Relaxed crystal structures

La2AsP (R-3m), relaxed in r2SCAN+rVV10:
{"group": "R-3m", "cell": {"a": 4.322, "c": 21.182}, "sites": [["As", "3a", 0, 0, 0], ["P", "3b", 0, 0, 0.5], ["La", "6c", 0, 0, 0.2483]]}

Ac2AsP (R-3m), relaxed in r2SCAN+rVV10:
{"group": "R-3m", "cell": {"a": 4.493, "c": 22.004}, "sites": [["As", "3a", 0, 0, 0], ["P", "3b", 0, 0, 0.5], ["Ac", "6c", 0, 0, 0.2484]]}

CsTaAs2 (C2/c), relaxed in r2SCAN+rVV10:
{"group": "C2/c", "cell": {"a": 7.476, "b": 13.214, "c": 6.378, "beta": 114.45}, "sites": [["Cs", "4e", 0, 0.3464, 0.25], ["Ta", "4e", 0, 0.9978, 0.25], ["As", "8f", 0.188, 0.1054, 0.0955]]}

CsPaAsP (R-3m), relaxed in r2SCAN:
{"group": "R-3m", "cell": {"a": 4.242, "c": 49.615}, "sites": [["Pa", "3a", 0, 0, 0], ["Pa", "3b", 0, 0, 0.5], ["Cs", "6c", 0, 0, 0.2484], ["As", "6c", 0, 0, 0.3627], ["P", "6c", 0, 0, 0.1399]]}

FrTh2As3 (P-3m1), relaxed in r2SCAN+rVV10:
{"group": "P-3m1", "cell": {"a": 4.357, "c": 12.091}, "sites": [["Fr", "1a", 0, 0, 0], ["As", "2d", "1/3", "2/3", 0.2297], ["Th", "2d", "1/3", "2/3", 0.652], ["As", "1b", 0, 0, 0.5]]}

FrTh2As3 (P63/mmc), relaxed in r2SCAN+rVV10:
{"group": "P6_3/mmc", "cell": {"a": 4.357, "c": 24.168}, "sites": [["Fr", "2b", 0, 0, 0.25], ["As", "2a", 0, 0, 0], ["Th", "4f", "1/3", "2/3", 0.0761], ["As", "4f", "1/3", "2/3", 0.6353]]}

FrTh2As3 (P-6m2), relaxed in r2SCAN+rVV10:
{"group": "P-6m2", "cell": {"a": 4.336, "c": 12.306}, "sites": [["Fr", "1a", 0, 0, 0], ["As", "1b", 0, 0, 0.5], ["As", "2h", "1/3", "2/3", 0.2257], ["Th", "2i", "2/3", "1/3", 0.3419]]}
